Relaxed surfaces of CsSc10Te24Hf4 (C2/m)

Miller indices refer to the conventional cell with roughly a = 14.1 Å, b = 8.1 Å, c = 22.9 Å, beta = 90.2°. A slab's termination, or an adsorbate's site, needn't be the most stable one. Unless it was free, the lattice is the bulk crystal's, which may come from another functional.

A (001) slab (2 Cs, 8 Hf, 20 Sc and 48 Te atoms), relaxed in r2SCAN+rVV10:
78
Lattice="8.1205 0 0 -0.048 14.0373 0 0 0 39.3658" pbc="T T F"
Cs 8.089 0.016 8.425
Te 4.019 2.349 11.122
Te 1.997 5.836 11.129
Te 6.066 5.855 11.119
Te 4.036 9.375 11.136
Te 8.06 9.381 11.129
Te 0.002 2.393 11.167
Te 2.01 12.849 11.166
Te 6.006 12.828 11.172
Hf 1.998 1.181 12.831
Sc 6.074 1.181 12.836
Hf 4.019 4.735 12.786
Sc 8.099 4.729 12.832
Sc 2.004 8.181 12.813
Hf 6.011 8.181 12.786
Hf 8.061 11.707 12.83
Sc 4.015 11.651 12.859
Te 4.05 7.01 14.532
Te -0.037 14.029 14.525
Te 4.021 0.003 14.577
Te 2.017 3.52 14.576
Te 6.046 3.546 14.565
Te 8.054 7.04 14.576
Te 1.962 10.546 14.588
Te 6.054 10.516 14.592
Sc 4.069 2.34 16.318
Sc -0.02 9.34 16.342
Te 1.999 1.154 17.936
Te 6.12 1.152 17.933
Te 4.046 4.715 17.941
Te 2.038 8.165 17.942
Te 6.031 8.166 17.946
Te -0.038 11.731 17.941
Te -0.014 4.678 17.995
Te 4.022 11.696 17.994
Sc 0.001 0.004 19.675
Sc 4.06 0.003 19.678
Sc 2.018 3.509 19.683
Sc 6.078 3.509 19.683
Sc -0.024 7.016 19.688
Sc 4.035 7.014 19.69
Sc 1.994 10.528 19.683
Sc 6.054 10.528 19.683
Te 4.05 2.34 21.371
Te 8.111 2.304 21.425
Te 2.037 5.865 21.43
Te 6.036 5.866 21.433
Te 4.027 9.325 21.425
Te 8.086 9.36 21.372
Te 1.95 12.891 21.424
Te 6.078 12.89 21.42
Sc 8.088 4.678 23.048
Sc 4.008 11.716 23.024
Te 8.107 0.009 24.834
Te 2.019 3.499 24.79
Te 6.111 3.473 24.801
Te 0.016 7.015 24.788
Te 4.026 7.027 24.841
Te 2.026 10.51 24.778
Te 6.055 10.54 24.773
Te 4.055 14.016 24.789
Sc 4.058 2.29 26.534
Hf 2.038 5.838 26.535
Sc 6.083 5.837 26.53
Hf 4.048 9.349 26.536
Sc -0.027 9.405 26.507
Hf 0.017 2.283 26.58
Sc 1.985 12.875 26.552
Hf 6.098 12.875 26.58
Te 2.039 1.183 28.236
Te 6.091 1.164 28.246
Te 4.034 4.626 28.199
Te 0.017 4.669 28.243
Te 1.978 8.207 28.199
Te 6.102 8.228 28.194
Te 4.049 11.675 28.237
Te 8.073 11.681 28.23
Cs 4.068 7.002 30.941

A (11-1) slab (2 Cs, 8 Hf, 20 Sc and 48 Te atoms), relaxed in r2SCAN+rVV10 with the first 29 atoms held:
78
Lattice="8.1205 0 0 -3.961 24.0461 0 0 0 30.1548" pbc="T T F"
Te 1.999 2.007 12.771
Te 6.125 2.005 12.773
Hf -1.97 17.119 13.086
Sc 2.117 17.135 13.079
Sc 4.054 3.89 13.428
Te 4.172 19.108 13.709
Te 0.058 19.154 13.67
Te 6.1 5.911 14.038
Te 2.077 5.926 14.064
Sc 0.021 7.908 14.653
Hf 4.097 7.966 14.662
Te 0.109 23.118 14.918
Te 4.168 23.056 14.899
Te 6.144 9.868 15.24
Te 2.032 9.884 15.256
Sc 2.042 1.031 15.539
Sc 6.102 1.031 15.539
Cs 4.122 13.054 15.539
Te -1.909 16.223 15.823
Te 2.1 16.239 15.839
Te 0.015 2.989 16.16
Te 4.075 3.052 16.179
Hf 4.147 18.142 16.416
Sc 0.102 18.2 16.425
Te -1.954 20.182 17.014
Te 2.144 20.196 17.04
Te 0.065 6.953 17.408
Te 4.072 7 17.369
Sc 4.189 22.217 17.65
Te 4.145 23.14 7.295
Te 0.071 21.08 8.159
Te -1.901 14.784 8.399
Te 2.085 14.341 8.853
Sc -1.741 23.048 9.086
Sc 1.905 23.038 9.078
Te -0.022 1.023 9.33
Te 4.05 1.04 9.427
Sc 4.108 16.042 9.749
Hf 0.128 15.959 9.87
Te -0.053 5.251 10.107
Te 2.07 18.096 10.202
Te -1.933 18.101 10.336
Te 4.086 4.885 10.68
Sc 0.084 20.089 10.888
Cs -1.944 11.943 10.973
Sc 1.99 6.743 11.359
Hf 6.141 6.72 11.403
Te -1.971 22.011 11.667
Te 2.158 21.999 11.659
Te 4.093 8.752 11.773
Te -0.008 8.777 11.89
Sc 4.153 24.029 12.232
Sc 4.061 0.017 12.279
Te 4.17 15.137 12.409
Te 0.055 15.075 12.506
Sc 6.109 8.944 18.037
Hf 2.114 8.976 18.072
Te 2.087 0.088 18.365
Te 6.064 0.09 18.365
Te 0.071 10.948 18.628
Sc 0.012 2.104 18.768
Sc 4.079 2.198 18.83
Te 4.087 10.897 18.75
Te 0.153 17.269 19.112
Te 4.148 17.302 19.211
Sc -1.856 19.285 19.701
Hf 2.098 19.314 19.664
Te 6.127 3.816 19.926
Sc 0.028 5.799 19.937
Te 2.019 3.776 19.982
Te 4.164 21.176 20.37
Te 2.046 7.793 20.686
Te 6.238 7.806 20.863
Te 0.18 20.753 20.985
Hf 0.016 9.985 21.257
Sc 4.143 9.852 21.391
Te 6.161 11.503 22.342
Te 2.04 10.98 22.814

A (11-2) slab (2 Cs, 8 Hf, 20 Sc and 48 Te atoms), relaxed in r2SCAN+rVV10 with the first 39 atoms held:
78
Lattice="8.1205 0 0 0.1232 26.9557 0 0 0 26.4382" pbc="T T F"
Te 0.124 18.432 11.13
Te 4.144 18.412 11.173
Hf 2.114 20.47 11.301
Sc 6.202 20.485 11.291
Te 0.136 22.552 11.41
Te 4.142 22.588 11.361
Te 0.132 26.672 11.58
Te 4.193 26.737 11.583
Sc 2.042 1.833 11.697
Sc 6.102 1.833 11.697
Te 4.075 3.95 11.813
Te 8.135 3.885 11.811
Te 0.065 8.034 12.033
Te 4.072 8.07 11.983
Sc 6.126 10.137 12.102
Hf 2.093 10.152 12.092
Te 0.063 12.21 12.22
Te 4.083 12.19 12.263
Te 2.175 20.284 14.175
Te 6.184 20.304 14.186
Hf 0.111 22.29 14.272
Sc 4.186 22.349 14.267
Te 2.131 24.415 14.344
Te 6.228 24.436 14.365
Sc 0.153 26.544 14.453
Te 2.085 1.577 14.621
Te 6.08 1.578 14.619
Sc 0.024 3.666 14.689
Sc 4.084 3.666 14.689
Cs 0.086 17.144 14.689
Te 2.088 5.755 14.76
Te 6.084 5.756 14.758
Sc 8.139 7.744 14.926
Te 2.064 9.853 15.014
Te 6.161 9.873 15.035
Sc 4.105 11.94 15.112
Hf 0.06 11.998 15.106
Te 2.108 13.984 15.192
Te 6.116 14.004 15.203
Te 2.15 17.081 7.401
Te 6.177 16.907 7.7
Te 2.179 24.99 8.105
Te 6.203 24.977 8.148
Te 6.103 20.839 8.239
Sc 8.205 18.736 8.331
Hf 4.178 18.66 8.421
Te 2.185 20.868 8.375
Te 2.17 6.265 8.458
Te 6.041 6.193 8.601
Sc 4.186 23.064 8.622
Te 6.099 2.049 8.661
Te 2.028 2.054 8.668
Cs 3.973 13.846 8.809
Sc 0.129 26.848 8.818
Sc 4.189 26.934 8.842
Sc 4.06 4.116 9.066
Te 6.151 10.156 9.068
Te 2.043 10.177 9.153
Sc 8.144 8.047 9.256
Hf 4.121 8.185 9.279
Te 4.236 22.152 17.11
Hf 6.184 24.267 17.126
Te 0.112 22.202 17.194
Sc 2.226 24.247 17.167
Te 0.126 26.243 17.353
Te 4.091 3.516 17.542
Sc 2.108 5.616 17.59
Sc 6.072 5.618 17.59
Te 0.029 3.622 17.654
Te 0.035 7.671 17.781
Te 8.165 11.565 17.944
Te 4.154 11.472 18.034
Sc 2.238 13.593 18.004
Hf 5.943 13.617 17.963
Te 4.264 26.016 17.996
Te 4.092 7.477 18.243
Te 4.154 15.562 18.582
Te 8.112 14.658 19.343

A (101) slab (3 Cs, 12 Hf, 30 Sc and 72 Te atoms), relaxed in r2SCAN+rVV10 with the first 23 atoms held:
117
Lattice="8.0965 0 0 0 26.9096 0 0 0 35.5884" pbc="T T F"
Te 0 8.531 15.372
Te 1.981 16.575 17.234
Te 6.115 16.575 17.234
Sc 0 18.635 17.344
Sc 4.048 18.607 17.365
Te 2.018 20.735 17.483
Te 6.079 20.735 17.483
Sc 4.048 22.817 17.52
Te 1.993 24.819 17.713
Te 6.104 24.819 17.713
Sc 0 0 17.794
Sc 4.048 0 17.794
Cs 4.048 13.455 17.794
Te 1.993 2.091 17.875
Te 6.104 2.091 17.875
Sc 4.048 4.093 18.068
Te 2.018 6.174 18.105
Te 6.079 6.174 18.105
Sc 0 8.275 18.244
Sc 4.048 8.303 18.223
Te 1.981 10.334 18.355
Te 6.115 10.334 18.355
Te 0 18.378 20.216
Te 4.048 11.334 7.817
Te 0 11.264 7.931
Te 0 15.163 8.412
Te 4.048 15.195 8.423
Hf 2.024 13.086 8.633
Hf 6.073 13.086 8.633
Te 2.005 21.225 11.237
Te 6.092 21.225 11.237
Sc 0 15.025 11.343
Sc 4.048 15.047 11.265
Cs 0 9.603 11.446
Te 2.053 12.92 11.383
Te 6.043 12.92 11.383
Te 2.001 17.166 11.456
Te 6.096 17.166 11.456
Te 1.982 2.421 11.714
Te 6.115 2.421 11.714
Sc 0 19.297 11.706
Te 2.025 25.231 11.774
Te 6.071 25.231 11.774
Sc 4.048 23.091 11.888
Sc 0 23.159 11.998
Sc 0 0.444 12.149
Te 2.074 6.39 12.305
Te 6.022 6.39 12.305
Sc 4.048 4.25 12.399
Sc 0 4.362 12.452
Te 4.048 14.786 14.18
Te 0 14.803 14.252
Hf 2.057 16.822 14.375
Hf 6.04 16.822 14.375
Te 4.048 18.885 14.466
Te 0 18.963 14.487
Te 4.048 22.909 14.659
Te 0 23.013 14.762
Sc 2.048 25.073 14.77
Sc 6.048 25.073 14.77
Te 4.048 0.202 14.901
Te 0 0.267 14.919
Te 4.048 4.319 15.201
Hf 2 6.463 15.174
Hf 6.096 6.463 15.174
Te 0 4.374 15.265
Te 4.048 8.478 15.266
Te 4.048 18.416 20.308
Te 0 22.52 20.335
Hf 2.003 20.435 20.413
Hf 6.094 20.435 20.413
Te 4.048 22.58 20.387
Te 0 26.597 20.644
Te 4.048 26.67 20.679
Sc 2.037 1.817 20.82
Sc 6.06 1.817 20.82
Te 0 3.856 20.931
Te 4.048 3.922 20.938
Te 0 8.015 21.137
Te 4.048 8.066 21.116
Hf 2.04 10.126 21.204
Hf 6.056 10.126 21.204
Te 0 12.172 21.301
Te 4.048 12.18 21.365
Sc 0 22.486 23.15
Sc 4.048 22.607 23.194
Te 2.08 20.462 23.277
Te 6.017 20.462 23.277
Sc 0 26.379 23.42
Te 2.027 1.529 23.766
Te 6.07 1.529 23.766
Sc 0 3.628 23.822
Te 2.049 5.748 23.78
Te 6.048 5.748 23.78
Sc 4.048 3.625 23.881
Te 1.984 24.411 23.897
Te 6.113 24.411 23.897
Sc 0 7.757 24.109
Te 2.04 9.833 24.104
Te 6.056 9.833 24.104
Sc 0 11.939 24.201
Te 2.047 14.047 24.225
Te 6.05 14.047 24.225
Cs 0 17.321 24.236
Sc 4.048 11.934 24.264
Sc 2.06 5.613 26.633
Sc 6.036 5.613 26.633
Te 4.048 3.518 26.702
Te 0 3.588 26.748
Te 0 7.637 26.933
Hf 2.026 13.792 26.97
Hf 6.07 13.792 26.97
Te 0 11.723 27.131
Te 4.048 11.697 27.135
Te 4.048 7.498 27.237
Te 0 15.582 27.743
Te 4.048 15.533 27.809

A (403) slab (4 Cs, 16 Hf, 40 Sc and 96 Te atoms), relaxed in r2SCAN+rVV10 with the first 53 atoms held:
156
Lattice="8.0965 0 0 -4.0482 50.518 0 0 0 29.6165" pbc="T T F"
Sc 0 19.768 12.447
Te 0 46.967 12.826
Te 4.048 47.034 12.838
Te 2.055 21.733 12.878
Te 6.041 21.733 12.878
Sc 0 23.8 13.207
Sc 4.048 23.8 13.207
Sc -2.024 49.059 13.207
Sc 2.024 49.059 13.207
Te -2.055 25.866 13.536
Te 2.055 25.866 13.536
Te 0 0.633 13.587
Te 4.048 0.566 13.575
Sc 0 27.831 13.966
Te 4.048 4.647 14.295
Te 0 4.709 14.28
Te -2.03 29.893 14.25
Te 2.03 29.893 14.25
Hf 2.009 6.74 14.593
Hf 6.087 6.74 14.593
Te 4.048 15.041 14.596
Sc 0 31.993 14.621
Sc 4.048 31.962 14.639
Te -2.067 40.324 14.623
Te 2.067 40.324 14.623
Te 0 15.038 14.66
Cs 0 37.159 14.808
Te 0 8.759 15.021
Te 4.048 8.761 14.957
Hf 2.039 17.06 15.024
Hf 6.058 17.06 15.024
Te -2.067 33.994 14.993
Te 2.067 33.994 14.993
Sc 0 42.325 14.996
Sc 4.048 42.356 14.978
Te 4.048 19.09 15.337
Te 0 19.152 15.321
Te -2.03 44.425 15.366
Te 2.03 44.425 15.366
Sc 0 46.487 15.65
Te 0 23.234 16.041
Te 4.048 23.167 16.029
Te -2.055 48.452 16.081
Te 2.055 48.452 16.081
Sc 0 0 16.41
Sc 4.048 0 16.41
Sc -2.024 25.259 16.41
Sc 2.024 25.259 16.41
Te 1.993 2.066 16.739
Te 6.104 2.066 16.739
Te 4.048 27.284 16.778
Te 0 27.351 16.79
Sc 4.048 4.031 17.169
Te -2.029 38.055 7.52
Te 2.029 38.055 7.52
Te 4.048 12.58 7.743
Te 0 12.483 7.858
Sc 0 39.608 8.526
Sc 4.048 39.639 8.611
Hf 2.024 14.173 8.83
Hf 6.073 14.173 8.83
Te 0 16.245 8.936
Te 4.048 16.277 8.942
Te -2.032 41.776 8.993
Te 2.032 41.776 8.993
Te 4.048 20.484 9.223
Te -2.043 45.782 9.162
Te 2.043 45.782 9.162
Cs 4.048 35.446 9.311
Sc 4.048 43.816 9.489
Te 0 20.245 9.632
Sc 2.05 22.248 10.095
Sc 6.046 22.248 10.095
Sc 0 47.524 10.092
Sc 4.048 47.607 10.136
Te 0 24.27 10.283
Te -2.01 49.664 10.252
Te 2.01 49.664 10.252
Te 4.048 24.322 10.39
Te 4.048 28.833 10.385
Te 1.979 3.215 10.62
Te 6.117 3.215 10.62
Sc 0 1.197 10.867
Te 0 28.439 11.025
Cs 0 10.309 11.159
Te 0 38.937 11.315
Te 4.048 38.947 11.408
Sc 4.048 4.96 11.513
Sc 0 5.095 11.513
Te 2.049 13.562 11.518
Te 6.048 13.562 11.518
Hf -2.03 30.38 11.547
Hf 2.03 30.38 11.547
Te 0 32.418 11.492
Te 2.09 7.098 11.714
Te 6.007 7.098 11.714
Sc 4.048 15.66 11.748
Sc 0 15.646 11.812
Te 4.048 32.464 11.764
Hf -1.988 40.954 11.809
Hf 1.988 40.954 11.809
Te 2.041 17.723 12.192
Te 6.056 17.723 12.192
Te 0 42.989 12.199
Te 4.048 43.039 12.197
Te 2.007 6.074 17.423
Te 6.09 6.074 17.423
Te 0 31.332 17.397
Te 4.048 31.27 17.404
Sc 4.048 8.151 17.804
Hf -1.996 33.379 17.832
Hf 1.996 33.379 17.832
Te 4.048 41.816 17.818
Sc 0 8.139 17.867
Te 1.959 16.702 17.903
Te 6.138 16.702 17.903
Te 2 10.233 18.107
Te 6.097 10.233 18.107
Sc 4.048 18.705 18.103
Sc 0 18.84 18.104
Te 0 41.875 18.061
Hf -2.048 43.89 18.066
Hf 2.048 43.89 18.066
Te 4.048 35.371 18.164
Te 0 35.373 18.306
Cs 4.048 13.489 18.469
Te 0 45.848 18.564
Sc 4.048 22.604 18.751
Te 2.069 20.586 18.994
Te 6.028 20.586 18.994
Te 4.048 45.463 19.226
Te 4.048 49.999 19.229
Te 0 50.05 19.331
Te 2.01 24.656 19.362
Te 6.087 24.656 19.362
Sc 1.998 1.551 19.522
Sc 6.098 1.551 19.522
Sc 4.048 26.713 19.483
Sc 0 26.798 19.529
Te 4.048 3.554 19.986
Sc 4.048 30.508 20.112
Te 0 3.324 20.375
Te -2.042 28.537 20.45
Te 2.042 28.537 20.45
Te -2.051 32.552 20.62
Te 2.051 32.552 20.62
Te 0 7.507 20.672
Te 4.048 7.539 20.679
Hf 2.025 9.61 20.792
Hf 6.072 9.61 20.792
Sc 4.048 34.75 20.972
Sc 0 34.7 21.114
Te 4.048 11.298 21.767
Te 0 11.196 21.888
Te -2.022 36.284 22.089
Te 2.022 36.284 22.089
